Relaxed structures: amorphous Y37Mg31Hf26La6 oxynitride with 34% N

A learned potential made each cell by melting and quenching, and DFT then relaxed it at 0 K.

A cell of the glass, with its volume free (Hf12La3Mg14N20O38Y17), relaxed in r2SCAN+rVV10:
104
Lattice="11.3217 0 0 0 11.3217 0 0 0 11.3217" pbc="T T T"
Y 9.227 9.362 0.05
N 10.628 3.166 0.327
Y 10.755 5.849 0.344
Y 6.78 1.039 0.383
Hf 7.096 6.292 0.453
N 2.305 0.297 0.563
Hf 8.559 3.501 0.701
Hf 4.617 4.133 0.863
O 5.254 10.767 1.041
O 7.894 10.529 1.33
N 6.739 4.454 1.384
N 9.691 7.529 1.442
Mg 3.752 7.618 1.479
N 10.774 10.322 1.519
N 1.69 8.034 1.644
O 1.004 4.916 1.818
Mg 1.162 11.097 2.125
N 8.002 2.066 2.201
O 9.582 4.707 2.247
N 3.986 5.68 2.227
Y 3.894 0.707 2.294
Hf 11.177 3.472 2.312
O 6.913 7.297 2.362
Hf 11.149 8.511 2.385
O 0.393 1.518 2.502
N 4.699 2.797 2.535
Mg 2.012 6.249 2.616
Y 6.412 9.632 2.721
Y 9.283 0.25 2.829
O 4.549 8.32 3.116
Hf 6.6 3.252 3.182
Y 8.919 6.387 3.372
Hf 5.419 6.43 3.596
Mg 3.385 4.202 3.657
O 2.188 11.201 3.732
O 5.031 10.926 3.863
O 7.081 5.162 3.977
N 10.671 7.92 4.32
Mg 3.521 9.662 4.292
O 7.863 10.509 4.309
O 11.133 3.238 4.435
O 2.107 5.841 4.521
Hf 0.976 1.375 4.579
O 2.443 2.815 4.729
N 10.375 0.546 4.854
O 4.706 4.831 5.019
O 6.679 2.38 5.08
Mg 1.252 7.499 5.105
Mg 6.197 0.392 5.217
O 9.439 5.524 5.42
O 5.687 7.375 5.425
Mg 0.552 10.046 5.699
N 2.451 8.927 5.828
La 9.202 2.859 5.864
Y 0.885 4.546 5.911
Hf 9.043 10.892 6.134
Y 4.237 2.861 6.169
Hf 9.991 7.395 6.297
La 7.058 5.381 6.408
O 1.36 0.448 6.463
O 4.442 0.59 6.569
La 3.643 6.475 6.666
N 10.235 9.462 6.817
N 0.5 6.664 6.883
Y 6.531 8.729 6.945
N 7.07 10.977 6.989
O 2.727 4.153 7.151
O 11.077 3.308 7.336
N 8.152 7.305 7.333
O 9.596 1.065 7.513
Y 2.895 10.261 7.58
Mg 0.29 1.455 7.757
O 8.197 3.925 7.818
O 5.544 2.623 7.952
O 5.417 5.662 8.051
Hf 5.679 0.667 8.179
O 4.909 8.636 8.352
Hf 0.839 7.162 8.815
Mg 10.817 9.723 8.753
O 2.725 6.394 8.927
N 1.457 9.252 9.042
Mg 8.633 0.735 9.188
Y 9.883 3.84 9.228
Y 2.012 4.16 9.284
Mg 8.577 7.083 9.3
O 4.156 11.251 9.348
O 1.294 1.898 9.399
Y 6.481 3.879 9.457
Mg 4.533 6.864 9.532
N 0.213 5.382 9.664
O 10.28 8.015 9.691
O 6.934 11.218 9.767
O 10.108 11.05 10.022
N 8.157 2.417 10.324
Y 5.578 9.596 10.372
Mg 3.323 1.524 10.509
O 7.293 8.093 10.608
N 8.546 5.366 10.65
O 5.436 5.616 10.783
O 5.262 2.404 10.852
O 4.063 8.219 11.032
O 3.028 3.573 11.063
Y 2.209 9.477 11.091
Y 0.197 1.121 11.152

A cell of the glass, with its volume free (Hf12La2Mg14N19O38Y17), relaxed in r2SCAN+rVV10:
102
Lattice="11.1089 0 0 0 11.1089 0 0 0 11.1089" pbc="T T T"
Y 10.744 8.207 0.086
O 7.495 0.181 0.246
O 5.599 2.157 0.303
Y 7.976 6.487 0.416
Y 1.197 0.058 0.626
O 1.75 9.09 0.62
O 9.23 2.297 0.664
O 10.105 5.889 0.669
O 2.413 1.979 0.915
Y 4.534 8.868 0.938
N 7.119 4.41 0.959
Mg 7.388 2.234 1.231
O 8.616 8.778 1.274
Y 4.317 1.075 1.892
O 0.076 3.701 1.962
N 1.975 5.676 2.101
Mg 2.103 3.545 2.153
Mg 7.471 10.54 2.239
O 11.06 7.833 2.336
N 4.828 7.063 2.402
O 4.207 3.542 2.496
Hf 11.106 5.784 2.461
N 5.55 10.097 2.537
Y 9.979 1.913 2.633
Y 5.852 5.077 2.607
O 2.71 10.815 2.608
Mg 1.443 9.167 2.663
N 11.051 11.079 2.704
Mg 9.868 9.294 2.943
O 7.73 1.332 2.972
Mg 6.407 8.233 3.426
Hf 3.171 6.688 3.459
Mg 1.578 0.801 3.82
O 8.185 9.564 3.97
O 2.002 2.846 4.085
N 7.579 6.545 4.187
N 2.401 8.406 4.321
Y 4.16 10.043 4.255
Mg 6.451 1.753 4.421
O 6.262 3.8 4.396
O 10.638 5.437 4.364
N 4.419 1.282 4.512
Hf 4.023 3.342 4.504
O 9.75 2.693 4.605
Y 8.545 4.539 4.835
N 3.731 5.5 5.024
O 10.61 8.83 4.959
O 5.359 8.307 5.143
Hf 8.694 7.999 5.431
Y 8.95 0.306 5.513
Y 0.53 3.053 5.723
Mg 0.409 6.62 5.709
N 1.245 0.554 5.834
Y 5.892 6.026 5.812
Hf 1.149 9.571 5.954
O 7.206 1.346 6.163
Mg 3.508 7.881 6.159
O 4.478 3.336 6.557
Y 3.462 1.047 6.72
O 8.409 9.654 6.653
O 0.865 4.938 6.815
N 3.593 9.922 6.819
N 9.871 6.971 6.893
O 7.255 7.374 6.928
O 1.695 7.62 6.943
O 10.024 1.804 6.953
N 7.808 4.389 6.965
Y 5.992 9.227 7.158
Mg 6.154 2.606 7.301
La 3.065 4.977 7.46
O 1.896 2.438 7.712
N 4.666 6.977 7.651
N 0.292 9.949 7.803
Mg 9.722 8.896 8.012
Hf 0.473 0.854 8.068
Hf 8.921 3.054 8.11
Hf 8.417 6.225 8.113
Mg 0.151 6.099 8.281
O 4.721 1.667 8.621
O 9.765 4.717 8.943
La 2.334 9.053 8.981
N 6.744 10.234 8.951
O 7.253 2.505 9.153
O 10.316 1.967 9.414
O 1.832 0.477 9.563
O 7.018 5.574 9.587
Hf 5.217 6.704 9.552
N 8.944 7.768 9.605
O 0.979 7.053 9.759
Y 2.898 2.438 9.899
Hf 5.836 0.584 9.953
N 4.334 4.797 9.957
O 1.508 4.122 10.187
Hf 6.133 3.879 10.381
O 3.639 7.621 10.363
Hf 7.73 9.261 10.464
Mg 9.262 0.784 10.6
O 10.397 10.352 10.71
Y 10.572 3.817 10.894
N 6.296 7.949 10.896
Y 2.436 5.926 11.006
O 4.326 10.89 10.966

A cell of the glass, with its volume free (Hf11La3Mg14N19O36Y16), relaxed in r2SCAN+rVV10:
99
Lattice="11.2192 0 0 0 11.2192 0 0 0 11.2192" pbc="T T T"
Hf 10.207 6.593 0.538
O 5.1 8.734 0.465
Hf 8.457 3.716 0.566
N 0.162 8.289 0.673
Mg 8.663 0.585 0.81
N 10.502 11.037 0.786
Y 0.542 1.632 0.913
Mg 5.297 1.956 0.938
O 3.342 2.617 0.901
N 8.49 7.981 0.946
Mg 2.134 4.317 0.961
O 7.497 2.109 1.249
O 6.063 5.731 1.297
Mg 4.545 7.028 1.345
O 0.66 5.617 1.377
Hf 6.732 9.605 1.393
Hf 3.705 10.356 1.351
N 5.473 0.009 1.722
N 9.104 5.174 1.869
Hf 10.043 9.407 1.862
Y 1.585 7.409 2.225
O 2.353 0.266 2.39
O 1.163 3.201 2.432
Hf 7.729 6.592 2.483
O 3.359 8.673 2.576
N 8.219 10.458 2.66
O 5.281 2.662 2.918
Mg 5.281 4.63 2.887
O 3.644 5.866 2.851
O 6.351 8.245 2.962
Y 2.977 2.274 3.189
Y 6.883 1.083 3.295
O 0.29 9.201 3.306
Y 10.975 4.676 3.402
N 8.979 7.574 3.923
O 6.615 5.547 4.031
N 0.93 6.542 4.202
Y 4.698 7.543 4.266
Y 2.16 10.197 4.274
Hf 7.774 9.336 4.422
Mg 2.607 5.207 4.549
O 8.335 2.128 4.567
Hf 10.819 7.935 4.794
O 2.385 0.996 5.039
O 3.838 3.526 5.036
O 9.604 5.014 5.237
N 6.472 10.875 5.166
Y 7.637 4.008 5.288
N 1.118 3.966 5.407
N 3.841 9.276 5.424
O 6.583 7.965 5.827
O 3.795 6.176 5.893
Mg 8.527 6.719 5.906
O 0.966 9.202 5.917
N 9.195 9.647 5.87
La 4.5 1.547 5.975
La 8.192 0.753 6.538
Y 1.034 2.03 6.553
O 6.436 2.618 6.622
Hf 5.526 9.497 6.647
Hf 11.203 5.023 6.659
O 10.428 7.145 6.782
Mg 3.309 4.301 6.939
Y 2.576 7.859 6.872
O 7.633 5.37 7.123
Hf 10.712 9.849 7.133
N 10.663 0.577 7.257
Y 5.618 6.361 7.453
O 3.002 2.294 7.645
N 10.804 3.519 7.938
O 1.567 5.881 7.892
N 4.524 8.226 7.948
O 6.548 10.458 8.128
N 4.627 4.739 8.635
Y 6.275 3.17 8.729
Mg 0.079 7.3 8.714
O 1.657 8.534 8.844
O 7.966 1.592 8.897
Mg 8.37 5.54 8.956
O 10.257 9.181 8.99
Y 10.141 1.754 9.133
O 6.866 6.858 9.319
Mg 2.86 5.391 9.464
Mg 6.591 0.394 9.662
La 8.103 8.698 9.665
Mg -0.001 4.335 9.807
N 10.089 6.107 9.836
Y 2.991 1.956 9.911
Y 3.697 8.558 9.911
O 0.932 1.11 10.028
O 5.271 1.767 10.093
O 7.374 4.361 10.21
O 1.847 3.959 10.294
Y 0.737 10.033 10.399
Mg 5.739 5.662 10.493
N 2.97 10.543 10.726
O 3.61 6.49 10.929
O 7.539 10.557 10.96
N 10.139 2.913 11.151

A cell of the glass, with its volume free (Hf12La3Mg13N19O37Y16), relaxed in r2SCAN+rVV10:
100
Lattice="11.1942 0 0 0 11.1942 0 0 0 11.1942" pbc="T T T"
Hf 3.46 9.335 0.02
O 9.209 4.803 0.159
O 3.742 1.62 0.346
Hf 10.724 11.104 0.302
N 7.05 7.625 0.447
Y 1.968 2.933 0.572
N 5.146 4.89 0.626
O 10.943 9.068 0.614
N 5.253 10.414 0.727
O 0.555 1.426 0.946
O 4.029 7.616 0.964
Mg 10.828 5.553 1.056
Y 8.88 8.492 1.189
Y 7.502 0.432 1.481
Y 5.192 2.864 1.512
O 2.322 9.985 1.498
La 7.46 5.343 1.741
O 0.213 3.876 1.777
O 1.802 6.09 1.783
N 8.066 2.658 1.93
Mg 5.896 8.72 2.033
O 9.704 6.791 2.251
O 9.88 11.08 2.266
Y 3.845 0.123 2.485
O 3.107 3.304 2.483
Y 4.157 5.751 2.533
La 1.199 8.226 2.534
Y 10.28 2.135 2.574
O 7.651 9.668 2.609
N 5.656 1.402 3.275
O 6.021 6.864 3.292
O 5.641 4.154 3.388
Y 1.318 4.486 3.581
Hf 7.3 2.699 3.87
N 4.782 9.73 3.925
O 8.168 4.582 3.993
O 2.734 0.747 4.313
O 0.309 2.683 4.32
Y 9.3 6.342 4.442
Y 9.214 10.258 4.381
O 3.237 5.056 4.451
N 8.212 1.1 4.724
Y 4.163 2.875 4.703
O 0.149 5.944 4.696
N 1.965 8.349 4.774
Hf 6.231 11.091 4.757
Mg 6.398 5.176 5.06
Y 5.836 8.004 5.176
O 10.013 8.257 5.273
Hf 3.246 9.902 5.447
O 10.912 0.019 5.457
Hf 1.239 1.383 5.572
N 7.337 9.536 5.622
O 6.32 3.369 5.886
Mg 3.273 6.291 5.924
Hf 0.654 7.487 6.043
O 7.906 6.186 6.167
N 5.098 0.448 6.302
O 5.143 6.108 6.252
O 2.618 2.733 6.426
Mg 9.338 1.377 6.522
N 4.117 8.685 6.827
N 2.094 10.987 6.931
O 1.695 5.99 7.014
Mg 6.282 1.87 7.214
Y 8.677 8.449 7.215
O 0.046 1.91 7.274
Mg 3.52 1.127 7.48
Hf 8.145 4.33 7.459
Mg 5.749 9.963 7.529
O 9.269 10.717 7.497
Hf 0.132 10.716 7.591
N 0.261 8.676 7.693
Y 0.914 4.046 7.846
Mg 5.103 7.156 7.89
N 8.132 2.292 8.051
N 9.989 4.951 8.087
O 6.639 8.253 8.121
Mg 2.698 9.301 8.258
O 4.804 1.947 8.666
Mg 8.328 0.367 8.952
N 7.39 4.932 9.197
O 6.605 10.714 9.213
O 4.341 6.303 9.423
La 5.095 4.085 9.486
O 3.76 10.491 9.458
N 9.171 8.071 9.574
O 0.239 10.608 9.634
Hf 9.239 5.991 9.7
O 2.04 4.092 9.824
Hf 0.08 8.431 9.784
Mg 7.204 8.778 9.887
N 2.165 8.29 10.01
Hf 5.134 0.541 10.269
Y 8.378 2.865 10.497
O 0.073 6.417 10.497
Y 2.403 6.229 10.62
N 8.95 0.617 10.882
O 6.379 2.084 10.943
Mg 5.419 6.726 11.002

A cell of the glass, with its volume free (Hf11La2Mg14N18O36Y16), relaxed in r2SCAN+rVV10:
97
Lattice="11.0821 0 0 0 11.0821 0 0 0 11.0821" pbc="T T T"
N 6.748 0.689 0.109
O 1.969 6.139 0.142
O 7.088 4.219 0.377
Hf 0.867 10.494 0.394
N 3.843 3.837 0.457
Mg 2.697 1.732 0.619
N 4.531 6.674 1.315
N 2.234 9.285 1.339
Mg 0.465 3.103 1.384
O 7.726 8.131 1.398
N 9.927 10.682 1.401
O 9.599 2.471 1.524
Hf 3.086 5.269 1.732
N 1.112 1.225 1.867
Hf 10.672 6.064 1.906
N 4.067 1.038 2.093
Mg 3.907 10.048 2.172
Y 8.016 3.841 2.274
Mg 6.018 7.642 2.282
Y 6.491 0.342 2.37
Mg 4.718 2.898 2.412
O 10.89 7.918 2.471
N 1.11 4.773 2.618
Y 9.053 9.039 2.817
O 5.652 9.472 2.786
Hf 10.345 0.964 2.937
O 6.522 2.391 2.915
N 9.156 5.629 3.167
O 3.977 4.424 3.388
Hf 2.46 0.793 3.487
Y 1.473 8.837 3.599
O 8.514 11.059 3.767
O 6.01 6.945 4.129
O 0.532 10.888 4.132
N 3.221 10.129 4.175
O 10.41 2.551 4.361
O 7.164 4.311 4.459
Mg 10.287 4.515 4.507
Y 2.171 4.155 4.747
Hf 7.799 6.227 4.738
Mg 5.262 5.036 4.83
O 8.774 8.092 4.845
Mg 6.751 2.248 4.892
O 2.739 2.077 4.961
Y 5.151 9.277 5.03
O 5.952 0.317 5.185
N 1.112 8.351 5.723
O 0.615 5.314 5.75
O 3.609 5.336 5.98
Y 8.066 10.666 6
O 9.167 5.325 6.102
Mg 0.985 10.362 6.079
Mg 10.213 1.669 6.185
N 5.463 3.126 6.217
Y 10.329 7.374 6.207
O 8.235 1.886 6.261
Y 4.264 1.341 6.454
O 6.38 5.839 6.635
O 6.794 9.035 6.598
O 10.219 10.775 6.746
Y 7.674 3.897 7.075
La 2.478 7.074 7.073
O 4.131 8.754 7.079
Mg 10.852 4.432 7.324
O 2.287 0.188 7.379
O 0.363 2.561 7.379
Hf 4.658 4.42 7.563
Y 5.978 7.589 7.932
O 10.14 7.889 8.265
O 5.124 0.38 8.467
N 3.348 3.043 8.482
Mg 10.189 9.959 8.618
O 9.286 4.09 8.68
O 0.963 5.339 8.672
Hf 3.344 10.156 8.701
Hf 1.405 1.676 8.897
O 6.281 4.03 8.887
N 4.054 5.946 9.016
O 2.198 8.523 9.123
N 8.262 10.063 9.367
O 10.927 0.516 9.658
O 7.203 6.749 9.664
Hf 6.381 10.456 9.722
Hf 2.579 4.508 9.795
Y 0.449 7.194 9.81
O 4.971 9.006 9.839
Mg 10.741 4.292 9.949
Mg 8.242 5.053 10.023
N 2.557 0.285 10.19
La 5.333 2.357 10.185
N 1.143 3.062 10.481
O 10.821 9.063 10.535
Y 8.695 8.13 10.558
Y 5.588 5.629 10.713
Y 9.082 0.819 10.892
N 9.957 5.902 11.038
Y 3.332 7.951 11.013

A cell of the glass, with its volume free (Hf11La3Mg14N19O36Y16), relaxed in r2SCAN+rVV10:
99
Lattice="11.2053 0 0 0 11.2053 0 0 0 11.2053" pbc="T T T"
Hf 10.952 2.348 0.13
O 4.399 9.694 0.053
O 6.836 0.324 0.214
Mg 2.559 2.769 0.469
Y 6.145 6.155 0.545
O 10.312 8.547 0.589
N 9.993 0.448 0.725
N 6.379 3.923 0.722
O 9.992 4.001 1.047
O 8.503 6.221 0.968
O 4.033 1.658 1.142
La 0.804 5.527 1.098
Mg 3.336 11.007 1.143
N 1.452 10.338 1.549
N 3.071 4.703 1.619
Mg 8.183 0.324 1.733
O 1.051 2.157 1.738
Y 5.82 9.31 1.731
O 5.579 7.219 2.393
Y 4.918 3.311 2.547
Mg 10.602 8.227 2.541
Mg 9.257 5.183 2.554
N 1.51 7.321 2.564
Y 11.071 0.451 2.717
O 3.953 9.907 2.857
O 7.308 10.223 2.928
Y 3.581 6.331 3.107
Hf 1.961 9.173 3.181
O 9.021 1.239 3.305
Mg 1.506 2.993 3.408
O 11.175 4.318 3.411
O 9.695 6.937 3.704
N 0.046 9.667 3.947
O 5.969 2.069 3.987
O 8.128 4.487 4.026
O 5.238 4.943 4.249
O 3.222 2.798 4.255
Y 9.618 2.947 4.533
La 7.116 6.642 4.529
Y 7.326 0.494 4.561
O 0.485 1.534 4.651
Mg 4.461 9.876 4.725
Y 0.233 5.894 4.876
Mg 4.458 1.594 5.207
N 2.438 6.231 5.196
Mg 6.689 3.59 5.326
O 5.129 8.051 5.251
N 2.598 9.444 5.452
Mg 10.052 8.561 5.56
Hf 0.955 10.749 5.559
Y 3.624 4.438 5.78
N 5.523 11.095 5.958
N 7.889 2.034 6.184
O 10.67 4 6.184
Hf 3.502 7.625 6.328
N 8.12 8.09 6.354
Mg 0.788 2.456 6.463
O 10.604 6.788 6.704
N 10.778 10.138 6.816
N 4.945 2.845 6.886
O 7.457 5.114 6.876
N 2.029 0.762 7.107
Y 6.261 9.168 7.063
O 4.379 5.951 7.212
O 2.096 3.656 7.273
Hf 6.363 1.22 7.523
Hf 8.803 6.529 7.64
O 10.72 1.839 7.81
Y 9.067 3.183 7.757
Mg 9.139 9.607 7.961
Hf 3.27 10.504 7.978
N 4.242 8.671 8.062
Hf 3.453 2.355 8.208
Hf 0.389 0.154 8.397
N 7.283 10.67 8.417
La 0.798 5.188 8.491
Y 5.66 4.951 8.573
N 4.572 0.653 8.897
O 9.765 5.051 8.868
O 7.08 2.577 9.042
O 9.283 7.939 8.992
N 1.819 9.908 9.356
O 10.092 10.444 9.48
N 3.985 3.513 9.743
O 7.422 6.08 9.688
Y 8.517 0.614 10.026
O 9.453 2.558 10.005
Mg 5.841 10.315 10.016
Y 3.244 8.177 10.071
O 1.822 6.424 10.231
O 4.66 6.393 10.247
O 0.891 1.005 10.289
O 1.118 3.781 10.616
Mg 3.309 5.115 10.728
Y 5.524 2.163 10.756
Y 8.378 4.288 10.791
Hf 8.707 7.728 10.843
Hf 0.281 10.247 11.093
O 7.018 8.61 11.179
